Relaxed surfaces of ZrScB3Cd (P-3m1)

Miller indices refer to the conventional cell with roughly a = 3.2 Å, c = 17.9 Å. A slab's termination, or an adsorbate's site, needn't be the most stable one. Unless it was free, the lattice is the bulk crystal's, which may come from another functional.

A (0001) slab (6 B, 2 Cd, 2 Sc and 2 Zr atoms), relaxed in r2SCAN:
12
Lattice="3.1741 0 0 -1.587 2.7488 0 0 0 30.57" pbc="T T F"
Cd 1.587 0.916 7.459
Sc 0 0 10.037
B 1.587 0.916 11.72
B 0 1.833 11.718
Zr 0 0 13.521
B 1.587 0.916 15.285
B 0 1.833 15.285
Zr 0 0 17.049
B 1.587 0.916 18.852
B 0 1.833 18.85
Sc 0 0 20.533
Cd 0 1.833 23.111

A (11-20) slab (42 B, 14 Cd, 14 Sc and 14 Zr atoms), relaxed in r2SCAN:
84
Lattice="5.4977 0 0 0 18.0663 0 0 0 24.5223" pbc="T T F"
Sc 0.004 4.947 7.273
Sc 5.493 13.119 7.273
Zr 0.004 1.709 7.441
Zr 5.494 16.357 7.441
B 1.882 -0.001 7.582
B 3.616 0.001 7.582
B 1.897 3.508 7.599
B 3.606 3.499 7.605
B 1.892 14.567 7.605
B 3.601 14.558 7.599
Cd 1.885 7.81 7.654
Cd 3.613 10.257 7.654
Cd 4.692 7.662 8.835
Cd 0.805 10.404 8.835
B 0.902 0 9.069
B 4.596 0 9.069
Zr 2.752 1.738 9.075
B 0.909 3.521 9.076
B 4.596 3.512 9.075
Sc 2.758 5.216 9.065
Sc 2.739 12.85 9.065
B 4.588 14.546 9.076
B 0.902 14.554 9.075
Zr 2.746 16.328 9.075
Sc 0.003 5.215 10.634
Sc 5.495 12.851 10.634
B 1.828 0 10.681
B 3.669 0 10.681
Zr 0.001 1.757 10.678
B 1.831 3.559 10.681
B 3.674 3.564 10.681
Cd 1.84 7.822 10.721
Cd 3.657 10.244 10.721
B 1.824 14.502 10.681
B 3.666 14.507 10.681
Zr -0.001 16.31 10.678
B 0.919 0.002 12.261
Zr 2.751 1.771 12.261
B 4.589 3.549 12.261
B 0.917 3.557 12.261
Sc 2.758 5.241 12.261
Cd 4.625 7.736 12.261
Cd 0.873 10.33 12.261
Sc 2.739 12.825 12.261
B 0.908 14.517 12.261
B 4.58 14.509 12.261
Zr 2.747 16.296 12.261
B 4.579 18.064 12.261
B 1.828 0 13.841
B 3.669 0 13.841
Zr 0.001 1.757 13.844
B 1.831 3.559 13.841
B 3.674 3.564 13.841
Cd 1.84 7.822 13.801
Cd 3.657 10.244 13.801
B 1.824 14.502 13.841
B 3.666 14.507 13.841
Zr -0.001 16.31 13.844
Sc 0.003 5.215 13.888
Sc 5.495 12.851 13.888
Zr 2.752 1.738 15.447
B 0.909 3.521 15.446
B 4.596 3.512 15.447
B 4.588 14.546 15.446
B 0.902 14.554 15.447
Zr 2.746 16.328 15.447
B 0.902 0 15.453
B 4.596 0 15.453
Sc 2.758 5.216 15.458
Sc 2.739 12.85 15.458
Cd 4.692 7.662 15.687
Cd 0.805 10.404 15.687
B 1.882 -0.001 16.94
B 3.616 0.001 16.94
B 1.897 3.508 16.923
B 3.606 3.499 16.917
Cd 1.885 7.81 16.869
Cd 3.613 10.257 16.869
B 1.892 14.567 16.917
B 3.601 14.558 16.923
Zr 0.004 1.709 17.082
Zr 5.494 16.357 17.082
Sc 0.004 4.947 17.249
Sc 5.493 13.119 17.249

A (11-25) slab (48 B, 16 Cd, 16 Sc and 16 Zr atoms), relaxed in r2SCAN:
96
Lattice="5.4977 0 0 2.7488 19.7322 0 0 0 26.5923" pbc="T T F"
Sc 2.787 11.347 7.602
Zr 5.498 14.89 7.578
Cd 3.577 8.139 8.161
B 3.633 16.356 8.233
B 7.37 16.357 8.233
B 1.974 0.574 8.329
B 3.533 0.564 8.339
Sc 5.493 1.924 8.411
B 4.628 12.667 8.385
B 6.378 12.66 8.375
Cd 4.437 5.244 8.569
Zr 5.499 18.024 8.736
Zr 2.752 14.217 8.984
Sc 5.495 10.478 9.053
Cd 6.343 7.475 9.392
B 0.902 0.027 9.55
B 4.609 0.02 9.55
Cd 1.68 4.552 9.47
B 1.828 11.952 9.739
B 4.593 15.829 9.652
B 6.408 15.831 9.652
B 3.671 11.964 9.751
Sc 2.75 1.682 10.216
Zr 2.754 17.466 10.258
Sc 2.731 9.799 10.503
Zr 5.5 13.615 10.471
B 4.596 19.132 10.983
B 6.417 19.136 10.987
Cd 3.554 6.798 11.058
B 3.67 15.227 11.115
B 7.331 15.225 11.114
Cd 4.668 3.879 11.231
B 4.569 11.315 11.204
B 6.414 11.318 11.205
Sc 5.518 0.956 11.621
Zr 5.503 16.863 11.774
Zr 2.748 12.972 11.911
Sc 5.477 9.16 11.987
Cd 6.338 6.186 12.385
B 3.673 18.533 12.46
B 7.343 18.529 12.459
B 4.581 14.615 12.578
B 6.417 14.617 12.578
Cd 1.892 3.325 12.687
B 1.822 10.692 12.665
B 3.655 10.695 12.665
Sc 2.77 0.351 13.099
Zr 2.753 16.252 13.235
Zr 5.494 12.363 13.358
Sc 2.727 8.532 13.493
Cd 3.606 5.557 13.905
B 4.592 17.92 13.927
B 6.425 17.923 13.928
B 3.665 13.999 14.015
B 7.328 13.998 14.014
B 4.573 10.081 14.133
B 6.401 10.086 14.133
Cd 4.658 2.696 14.207
Sc 2.77 19.455 14.605
Zr 5.499 15.642 14.681
Zr 2.744 11.752 14.818
Sc 5.477 7.926 14.971
Cd 0.83 5.003 15.361
B 3.677 17.3 15.388
B 7.331 17.297 15.388
Cd 1.943 2.084 15.535
B 4.577 13.388 15.478
B 6.413 13.389 15.478
B 1.829 9.478 15.606
B 3.65 9.482 15.609
Zr 2.747 15 16.121
Sc 5.515 18.815 16.089
Zr 5.493 11.149 16.334
Sc 2.748 7.2 16.376
B 4.576 16.651 16.841
B 1.838 12.784 16.941
B 3.653 12.785 16.94
B 6.418 16.663 16.853
B 4.596 8.855 17.042
B 6.387 8.862 17.043
Cd 3.818 4.33 17.123
Cd 4.652 1.408 17.2
Sc 2.752 18.137 17.539
Zr 5.495 14.397 17.609
Zr 2.748 10.591 17.856
Cd 1.061 3.638 18.024
Sc 5.503 6.959 18.181
B 3.619 15.947 18.207
B 7.366 15.955 18.217
B 1.965 8.318 18.253
B 3.524 8.308 18.263
Cd 1.921 0.744 18.432
B 4.613 12.259 18.36
B 6.375 12.257 18.359
Zr 2.748 13.725 19.015
Sc 5.46 17.268 18.99

A (11-21) slab (42 B, 14 Cd, 14 Sc and 14 Zr atoms), relaxed in r2SCAN with the first 32 atoms held:
84
Lattice="5.4977 0 0 2.7488 18.1359 0 0 0 25.8483" pbc="T T F"
B 4.581 14.025 11.031
B 6.414 14.03 11.031
Zr 2.749 15.821 11.189
B 4.581 17.579 11.343
B 6.414 17.582 11.343
Zr 5.498 1.204 11.498
B 1.833 2.995 11.655
B 3.665 3 11.656
Sc 5.498 4.667 11.802
Cd 1.833 7.2 12.024
Cd 3.665 9.686 12.243
Sc 5.498 12.218 12.465
B 3.665 13.891 12.612
B 7.33 13.886 12.612
Zr 5.498 15.682 12.77
B 3.665 17.443 12.924
B 7.33 17.44 12.924
Zr 2.749 1.065 13.079
B 0.916 2.861 13.237
B 4.581 2.856 13.236
Sc 2.749 4.529 13.383
Cd 4.581 7.061 13.605
Cd 6.414 9.547 13.824
Sc 2.749 12.08 14.046
B 4.581 13.747 14.193
B 6.414 13.752 14.193
Zr 2.749 15.543 14.351
B 4.581 17.301 14.505
B 6.414 17.304 14.505
Zr 5.498 0.927 14.66
B 1.833 2.717 14.817
B 3.665 2.723 14.817
Sc 2.752 12.929 7.534
Cd 6.449 10.062 7.768
B 6.353 14.347 7.972
B 4.644 14.354 7.978
Zr 2.746 16.153 7.97
Zr 5.501 1.435 8.271
B 4.632 17.85 8.262
B 6.363 17.851 8.265
Sc 5.504 4.682 8.375
B 1.893 3.21 8.59
B 3.605 3.204 8.597
Cd 1.886 7.445 8.87
Cd 3.693 10.011 8.939
Sc 5.494 12.519 9.279
B 3.652 14.211 9.441
B 7.341 14.204 9.441
Zr 5.497 15.984 9.593
B 3.65 17.721 9.742
B 7.346 17.721 9.743
Zr 2.75 1.319 9.9
B 0.904 3.103 10.062
B 4.596 3.099 10.06
Cd 4.659 7.277 10.095
Sc 2.75 4.789 10.187
Cd 6.371 9.805 10.793
Sc 2.747 12.37 10.848
Sc 5.5 4.377 15
Cd 1.876 6.942 15.056
Sc 5.497 11.958 15.662
Cd 3.588 9.47 15.753
B 3.65 13.648 15.788
B 7.343 13.644 15.786
Zr 5.496 15.428 15.948
B 3.65 17.162 16.106
B 7.345 17.162 16.106
Zr 2.749 0.763 16.255
B 0.905 2.543 16.407
B 4.594 2.536 16.408
Sc 2.753 4.228 16.569
Cd 4.554 6.736 16.909
Cd 6.36 9.302 16.979
B 4.641 13.543 17.251
B 6.353 13.537 17.259
Sc 2.743 12.066 17.473
Zr 2.745 15.312 17.577
B 4.633 17.032 17.583
B 6.363 17.033 17.586
Zr 5.501 0.595 17.878
B 1.894 2.401 17.876
B 3.603 2.393 17.87
Cd 1.798 6.685 18.08
Sc 5.494 3.818 18.314

A (11-23) slab (42 B, 14 Cd, 14 Sc and 14 Zr atoms), relaxed in r2SCAN with the first 36 atoms held:
84
Lattice="5.4977 0 0 2.7488 18.6832 0 0 0 26.8802" pbc="T T F"
B 1.833 1.829 11.279
B 3.665 1.834 11.28
Cd 6.414 8.729 11.456
Zr 5.498 14.953 11.455
Sc 5.498 3.452 11.707
B 3.665 16.662 11.906
B 7.33 16.66 11.905
Sc 2.749 11.187 12.104
Cd 1.833 5.91 12.355
Zr 5.498 18.369 12.356
B 4.581 12.805 12.53
B 6.414 12.81 12.532
B 0.916 1.43 12.815
B 4.581 1.425 12.814
Cd 3.665 8.324 12.991
Zr 2.749 14.548 12.99
Sc 2.749 3.048 13.242
B 4.581 16.255 13.44
B 6.414 16.258 13.44
Sc 5.498 10.782 13.639
Cd 4.581 5.506 13.889
Zr 2.749 17.965 13.89
B 1.833 12.4 14.065
B 3.665 12.405 14.066
B 1.833 1.02 14.348
B 3.665 1.025 14.35
Cd 6.414 7.92 14.525
Zr 5.498 14.144 14.525
Sc 5.498 2.643 14.776
B 3.665 15.853 14.975
B 7.33 15.851 14.974
Sc 2.749 10.378 15.173
Cd 1.833 5.101 15.424
Zr 5.498 17.56 15.425
B 4.581 11.996 15.6
B 6.414 12.001 15.601
Sc 5.545 12.787 7.39
B 3.622 14.033 8.029
B 7.399 14.057 8.037
Zr 5.502 15.835 8.346
Cd 6.345 9.606 8.484
B 3.617 17.458 8.919
B 7.383 17.459 8.917
Sc 2.748 12.039 9.03
Zr 2.752 0.471 9.224
Cd 1.832 6.787 9.403
B 4.598 13.665 9.469
B 6.412 13.675 9.474
B 4.644 2.171 9.847
Cd 3.67 9.125 9.844
B 0.844 2.16 9.851
Sc 2.728 3.671 9.856
Zr 2.754 15.389 9.907
B 4.598 17.079 10.354
B 6.402 17.078 10.355
Sc 5.495 11.618 10.536
Cd 4.544 6.252 10.575
Zr 5.498 0.076 10.807
B 3.672 13.219 11.006
B 7.328 13.215 11.005
B 0.918 0.615 15.875
B 4.575 0.611 15.875
Zr 2.749 13.754 16.073
Sc 2.751 2.212 16.344
Cd 3.702 7.578 16.305
B 4.594 15.435 16.526
B 6.397 15.434 16.526
Cd 4.576 4.705 17.036
Sc 5.519 10.159 17.024
B 1.905 11.67 17.029
B 3.602 11.659 17.033
Zr 2.743 17.124 16.973
B 1.834 0.155 17.406
B 3.648 0.165 17.411
Cd 6.415 7.043 17.477
Zr 5.495 13.359 17.656
Sc 5.499 1.791 17.85
B 3.613 15.054 17.963
B 7.378 15.055 17.961
Cd 1.902 4.223 18.396
Zr 5.494 16.678 18.534
B 3.596 18.456 18.844
B 7.373 18.48 18.852
Sc 2.702 1.043 19.49

A (11-23) slab (42 B, 14 Cd, 14 Sc and 14 Zr atoms), relaxed in r2SCAN:
84
Lattice="5.4977 0 0 2.7488 18.6832 0 0 0 25.4605" pbc="T T F"
Sc 5.515 4.68 7.58
B 1.983 3.366 7.684
B 3.544 3.354 7.691
Zr 5.494 16.572 7.756
Cd 6.482 10.311 7.989
B 3.627 18.123 8.185
B 7.371 18.127 8.186
Sc 2.744 13.036 8.286
Zr 2.75 1.177 8.435
Cd 1.923 7.551 8.515
B 4.623 14.523 8.897
B 6.364 14.523 8.895
B 0.911 2.997 8.979
B 4.612 2.987 8.976
Cd 3.729 9.997 9.109
Zr 2.746 16.117 9.244
Sc 2.758 4.718 9.41
Cd 4.734 7.117 9.573
B 4.592 17.821 9.663
B 6.405 17.824 9.662
Sc 5.492 12.439 9.885
Zr 5.502 0.849 10.027
B 3.668 14.008 10.336
B 7.318 13.999 10.333
B 1.848 2.599 10.49
B 3.67 2.606 10.493
Zr 5.496 15.761 10.814
Sc 5.516 4.257 10.861
Cd 6.309 9.479 10.916
B 3.666 17.446 11.2
B 7.33 17.443 11.2
Sc 2.736 11.988 11.42
Zr 2.752 0.483 11.596
Cd 1.873 6.719 11.577
B 4.566 13.599 11.888
B 6.416 13.605 11.89
B 0.918 2.238 12.034
B 4.595 2.233 12.033
Zr 2.746 15.347 12.335
Cd 3.619 9.107 12.392
Sc 2.757 3.849 12.46
B 4.578 17.065 12.73
B 6.417 17.066 12.73
Sc 5.49 11.599 13.001
Zr 5.501 0.101 13.126
Cd 4.627 6.341 13.069
B 3.652 13.215 13.428
B 7.328 13.21 13.427
B 1.831 1.842 13.571
B 3.681 1.849 13.573
Cd 6.374 8.728 13.884
Zr 5.494 14.965 13.864
Sc 5.511 3.46 14.041
B 3.665 16.687 14.26
B 7.329 16.685 14.26
Cd 1.937 5.968 14.545
Sc 2.731 11.191 14.6
Zr 5.499 18.37 14.647
B 4.577 12.842 14.967
B 6.399 12.849 14.971
B 0.929 1.449 15.127
B 4.578 1.439 15.125
Zr 2.744 14.599 15.434
Sc 2.755 3.009 15.576
B 4.591 16.307 15.798
B 6.403 16.31 15.798
Cd 3.513 8.331 15.888
Sc 5.489 10.73 16.05
Zr 2.752 18.014 16.217
Cd 4.517 5.45 16.352
B 1.838 12.451 16.482
B 3.634 12.461 16.484
B 1.883 0.925 16.566
B 3.623 0.925 16.563
Cd 6.323 7.897 16.945
Zr 5.497 14.271 17.025
Sc 5.503 2.411 17.175
B 3.625 16.004 17.275
B 7.369 16.008 17.275
Cd 1.764 5.136 17.471
Zr 5.502 17.559 17.705
B 4.702 12.094 17.77
B 6.264 12.082 17.777
Sc 2.731 10.768 17.88

A (11-22) slab (42 B, 14 Cd, 14 Sc and 14 Zr atoms), relaxed in r2SCAN with the first 33 atoms held:
84
Lattice="5.4977 0 0 0 18.343 0 0 0 26.633" pbc="T T F"
Zr 0 15.505 11.228
Cd 4.581 6.844 11.318
B 1.833 17.243 11.533
B 3.665 17.246 11.534
Cd 0.916 9.302 11.749
Zr 0 0.641 11.839
B 1.833 2.412 12.15
B 3.665 2.417 12.151
Sc 2.749 11.806 12.189
Sc 0 4.066 12.441
B 0.916 13.459 12.48
B 4.581 13.454 12.479
Zr 2.749 15.23 12.791
Cd 1.833 6.569 12.881
B 0.916 16.971 13.097
B 4.581 16.969 13.096
Cd 3.665 9.028 13.313
Zr 2.749 0.367 13.402
B 0.916 2.143 13.714
B 4.581 2.138 13.713
Sc 0 11.531 13.752
Sc 2.749 3.791 14.004
B 1.833 13.18 14.042
B 3.665 13.185 14.043
Cd 4.581 6.294 14.444
Zr 0 14.955 14.354
B 1.833 16.694 14.659
B 3.665 16.697 14.66
Cd 0.916 8.753 14.876
Zr 0 0.092 14.965
B 1.833 1.863 15.276
B 3.665 1.868 15.277
Sc 2.749 11.257 15.316
Sc 0.042 12.995 7.365
B 1.902 14.313 7.898
B 3.62 14.287 7.893
Zr 0.005 16.116 8.055
B 1.886 17.776 8.485
B 3.617 17.776 8.487
Zr 0.005 1.149 8.644
Cd 0.813 9.899 8.732
Sc 0.006 4.38 9.047
B 1.889 2.888 9.112
B 3.6 2.891 9.123
Sc 2.745 12.383 9.065
B 4.597 14.046 9.359
B 0.913 14.056 9.363
Zr 2.754 15.802 9.65
Cd 1.723 7.096 9.758
B 0.905 17.525 9.952
B 4.598 17.525 9.951
Cd 3.635 9.512 10.118
Zr 2.75 0.894 10.257
B 0.901 2.66 10.575
B 4.593 2.656 10.573
Sc 5.493 12.101 10.597
Sc 2.74 4.333 10.833
B 1.829 13.732 10.927
B 3.67 13.735 10.926
Sc 5.494 3.496 15.61
B 0.903 12.933 15.619
B 4.597 12.929 15.618
Cd 1.874 6.021 15.855
Zr 2.749 14.697 15.929
B 0.901 16.412 16.241
B 4.597 16.412 16.241
Zr 2.749 18.127 16.54
B 0.904 1.544 16.847
B 4.591 1.536 16.847
Cd 3.58 8.55 16.755
B 1.903 12.702 17.059
B 3.601 12.689 17.063
Sc 2.749 3.199 17.158
Sc 0.012 11.198 17.177
Zr 5.497 14.44 17.546
Cd 4.486 5.646 17.712
B 1.884 16.148 17.702
B 3.615 16.151 17.702
Cd 0.75 8.114 17.792
Zr 0.004 17.815 18.143
B 1.889 1.265 18.302
B 3.6 1.261 18.292
Cd 1.7 5.477 18.848
Sc 5.492 2.631 18.87

A (11-22) slab (42 B, 14 Cd, 14 Sc and 14 Zr atoms), relaxed in r2SCAN:
84
Lattice="5.4977 0 0 0 18.343 0 0 0 26.1932" pbc="T T F"
Sc 0.009 12.798 7.496
B 1.878 14.114 8.017
B 3.593 14.089 8.015
Zr 5.491 15.916 8.105
Zr 0.011 0.94 8.538
B 1.883 17.577 8.461
B 3.617 17.576 8.462
Cd 4.228 7.158 8.582
Sc 0.015 4.165 8.713
Cd 0.419 9.81 8.747
B 1.909 2.694 8.918
B 3.612 2.7 8.925
Sc 2.703 12.218 9.238
Cd 1.454 6.966 9.503
B 0.889 13.906 9.488
B 4.572 13.896 9.484
Zr 2.742 15.66 9.716
B 0.904 17.388 9.94
B 4.596 17.387 9.94
Zr 2.757 0.766 10.168
B 0.919 2.547 10.384
B 4.609 2.547 10.384
Cd 3.324 9.445 10.357
Sc 2.761 4.248 10.56
Sc 5.456 12.012 10.782
B 1.805 13.63 11.067
B 3.644 13.632 11.068
Zr 5.488 15.429 11.306
Cd 4.48 6.763 11.464
B 1.828 17.175 11.533
B 3.669 17.176 11.534
Zr 0.009 0.586 11.756
Cd 0.714 9.267 11.81
B 1.851 2.38 11.986
B 3.689 2.388 11.986
Sc 0.036 4.021 12.154
Sc 2.704 11.742 12.425
B 0.89 13.426 12.636
B 4.559 13.422 12.636
Cd 1.835 6.552 12.651
Zr 2.739 15.205 12.869
B 0.919 16.97 13.096
B 4.579 16.97 13.097
Zr 2.759 0.392 13.324
Cd 3.663 9.044 13.542
B 0.939 2.175 13.557
B 4.607 2.171 13.558
Sc 2.794 3.854 13.768
Sc 5.462 11.576 14.04
B 1.809 13.209 14.207
B 3.647 13.216 14.207
Cd 4.784 6.329 14.383
Zr 5.489 15.011 14.437
Cd 1.017 8.834 14.729
B 1.828 16.764 14.659
B 3.669 16.765 14.66
Zr 0.009 0.168 14.888
B 1.853 1.965 15.126
B 3.692 1.967 15.126
Sc 0.042 3.585 15.411
Sc 2.736 11.349 15.634
Cd 2.174 6.152 15.837
B 0.889 13.05 15.81
B 4.578 13.05 15.809
Zr 2.741 14.831 16.025
B 0.901 16.553 16.253
B 4.594 16.552 16.253
Zr 2.756 18.28 16.477
B 0.926 1.701 16.709
B 4.609 1.691 16.705
Cd 4.044 8.631 16.69
Sc 2.795 3.379 16.955
B 1.886 12.897 17.268
B 3.589 12.903 17.275
Cd 5.079 5.786 17.446
Sc 5.483 11.432 17.48
Cd 1.27 8.438 17.612
Zr 5.487 14.657 17.655
B 1.881 16.363 17.731
B 3.615 16.363 17.733
Zr 0.007 18.024 18.088
B 1.905 1.508 18.178
B 3.62 1.483 18.177
Sc 5.489 2.799 18.697

A (11-24) slab (42 B, 14 Cd, 14 Sc and 14 Zr atoms), relaxed in r2SCAN:
84
Lattice="5.4977 0 0 0 19.1492 0 0 0 25.1551" pbc="T T F"
Zr 5.496 15.325 7.583
Sc 2.774 2.921 7.771
B 0.798 1.63 7.888
B 4.738 1.626 7.885
Sc 2.767 11.813 7.893
Cd 1.46 5.874 8.055
B 1.874 16.84 8.115
B 3.631 16.838 8.115
Cd 3.285 8.675 8.543
Zr 0.009 18.551 8.482
B 0.864 13.168 8.571
B 4.622 13.178 8.578
Cd 4.179 5.723 8.874
Zr 2.746 14.764 9.041
B 1.874 1.191 9.145
B 3.664 1.188 9.147
Sc 5.467 11.027 9.422
B 0.91 16.435 9.572
B 4.594 16.434 9.572
Sc 0.014 2.917 9.655
Cd 0.676 8.066 10.011
B 1.81 12.57 9.98
B 3.662 12.583 9.99
Zr 2.758 18.122 10.05
B 0.929 0.704 10.631
B 4.609 0.697 10.628
Zr 5.494 14.293 10.573
Cd 1.82 5.187 10.885
Sc 2.715 10.509 10.911
Sc 2.784 2.301 11.122
B 1.834 15.952 11.078
B 3.668 15.954 11.078
Cd 3.567 7.604 11.463
B 0.902 12.061 11.501
B 4.558 12.06 11.501
Zr 0.008 17.647 11.59
Cd 4.618 4.706 12.042
B 1.856 0.221 12.146
B 3.683 0.227 12.148
Zr 2.741 13.776 12.067
Sc 5.464 9.962 12.474
B 0.918 15.467 12.578
B 4.579 15.466 12.577
Sc 0.034 1.821 12.681
B 1.815 11.557 13.007
B 3.642 11.563 13.009
Cd 0.88 7.078 13.113
Zr 2.756 17.157 13.088
Zr 5.489 13.286 13.565
Cd 1.931 4.179 13.692
B 0.939 18.873 13.654
B 4.596 18.872 13.654
Sc 2.714 9.483 14.033
B 1.829 14.979 14.077
B 3.664 14.98 14.078
Sc 2.783 1.274 14.244
Cd 3.677 6.596 14.27
B 0.889 11.086 14.527
B 4.569 11.08 14.524
Zr 0.003 16.64 14.582
Cd 4.822 3.718 15.144
Zr 2.739 12.811 15.105
B 1.836 18.349 15.165
B 3.688 18.362 15.175
Sc 5.483 8.867 15.5
B 0.904 14.498 15.584
B 4.588 14.497 15.583
Sc 0.031 0.757 15.733
B 1.834 10.596 16.008
B 3.624 10.592 16.01
Zr 2.752 16.169 16.114
Cd 1.319 6.061 16.281
Cd 2.213 3.108 16.612
B 0.876 17.754 16.577
B 4.634 17.765 16.584
Zr 5.489 12.382 16.673
B 1.866 14.094 17.04
B 3.624 14.093 17.04
Cd 4.038 5.909 17.1
B 0.76 10.158 17.271
B 4.699 10.154 17.267
Sc 2.731 19.12 17.262
Sc 2.724 8.862 17.384
Zr 0.002 15.608 17.572

A (11-24) slab (42 B, 14 Cd, 14 Sc and 14 Zr atoms), relaxed in r2SCAN with the first 36 atoms held:
84
Lattice="5.4977 0 0 0 19.1492 0 0 0 27.4601" pbc="T T F"
Zr 0 14.326 11.647
Cd 1.833 5.24 11.819
B 0.916 0.737 11.919
B 4.581 0.732 11.917
Sc 2.749 10.52 11.992
B 1.833 15.991 12.232
B 3.665 15.994 12.233
Sc 2.749 2.316 12.474
B 0.916 12.103 12.548
B 4.581 12.099 12.547
Cd 3.665 7.595 12.647
Zr 0 17.659 12.818
Zr 2.749 13.8 13.144
Cd 4.581 4.714 13.316
B 1.833 0.206 13.414
B 3.665 0.211 13.416
Sc 0 9.994 13.489
B 0.916 15.468 13.73
B 4.581 15.465 13.73
Sc 0 1.79 13.971
B 1.833 11.572 14.044
B 3.665 11.577 14.046
Cd 0.916 7.069 14.144
Zr 2.749 17.133 14.316
Zr 0 13.273 14.642
Cd 1.833 4.188 14.814
B 0.916 18.834 14.913
B 4.581 18.829 14.912
Sc 2.749 9.467 14.987
B 1.833 14.939 15.227
B 3.665 14.941 15.228
Sc 2.749 1.264 15.468
B 4.581 11.046 15.541
B 0.916 11.051 15.543
Cd 3.665 6.543 15.641
Zr 0 16.607 15.813
Sc 0.048 12.536 7.402
Cd 0.665 9.424 8.209
B 1.907 13.72 8.168
B 3.623 13.701 8.161
Zr 0.003 15.462 8.62
Sc 2.758 11.614 8.991
B 1.887 17.032 9.32
B 3.617 17.031 9.324
B 0.918 13.213 9.566
B 4.599 13.204 9.56
Cd 3.697 8.602 9.696
Zr 0 18.696 9.761
Zr 2.756 14.89 10.142
Cd 4.613 5.765 10.425
B 1.899 1.194 10.519
B 3.596 1.183 10.524
Sc 0.001 11.09 10.48
Sc 5.487 2.689 10.659
B 0.904 16.536 10.721
B 4.598 16.536 10.721
Cd 0.987 8.11 11.04
B 1.833 12.634 11.059
B 3.67 12.639 11.061
Zr 2.75 18.176 11.308
Zr 2.748 12.756 16.152
Cd 4.51 3.673 16.42
B 1.827 18.293 16.399
B 3.664 18.298 16.401
B 0.9 14.396 16.739
B 4.593 14.397 16.739
Sc 0.011 9.094 16.801
B 1.902 10.6 16.936
B 3.599 10.589 16.942
Sc 5.496 0.694 16.98
Cd 0.885 6.018 17.035
Zr 2.742 16.042 17.319
Zr 0 12.236 17.7
Cd 1.801 3.181 17.764
B 0.898 17.729 17.9
B 4.579 17.719 17.894
B 1.881 13.902 18.136
B 3.611 13.901 18.14
Sc 2.74 0.169 18.469
Zr 5.495 15.471 18.84
Cd 4.833 2.359 19.251
B 1.874 17.232 19.3
B 3.591 17.213 19.292
Sc 5.45 18.397 20.058
